Relaxed crystal structures

PdAg7 (Fm-3m), relaxed in r2SCAN:
{"group": "Fm-3m", "cell": {"a": 8.15}, "sites": [["Pd", "4a", 0, 0, 0], ["Ag", "4b", 0.5, 0.5, 0.5], ["Ag", "24d", 0, 0.25, 0.25]]}

PdCu7 (Fm-3m), relaxed in r2SCAN:
{"group": "Fm-3m", "cell": {"a": 7.259}, "sites": [["Pd", "4a", 0, 0, 0], ["Cu", "4b", 0.5, 0.5, 0.5], ["Cu", "24d", 0, 0.25, 0.25]]}

PtAu7 (Fm-3m), relaxed in r2SCAN:
{"group": "Fm-3m", "cell": {"a": 8.195}, "sites": [["Pt", "4a", 0, 0, 0], ["Au", "4b", 0.5, 0.5, 0.5], ["Au", "24d", 0, 0.25, 0.25]]}

PtAg7 (Fm-3m), relaxed in r2SCAN:
{"group": "Fm-3m", "cell": {"a": 8.146}, "sites": [["Pt", "4a", 0, 0, 0], ["Ag", "4b", 0.5, 0.5, 0.5], ["Ag", "24d", 0, 0.25, 0.25]]}

PdAu7 (Fm-3m), relaxed in r2SCAN:
{"group": "Fm-3m", "cell": {"a": 8.191}, "sites": [["Pd", "4a", 0, 0, 0], ["Au", "4b", 0.5, 0.5, 0.5], ["Au", "24d", 0, 0.25, 0.25]]}

Au (Fm-3m), relaxed in r2SCAN:
{"group": "Fm-3m", "cell": {"a": 4.124}, "sites": [["Au", "4a", 0, 0, 0]]}

Au (Fm-3m), relaxed in revTPSS:
{"group": "Fm-3m", "cell": {"a": 4.08}, "sites": [["Au", "4a", 0, 0, 0]]}

PtAu (P4/mmm), relaxed in r2SCAN:
{"group": "P4/mmm", "cell": {"a": 2.819, "c": 4.111}, "sites": [["Pt", "1a", 0, 0, 0], ["Au", "1d", 0.5, 0.5, 0.5]]}
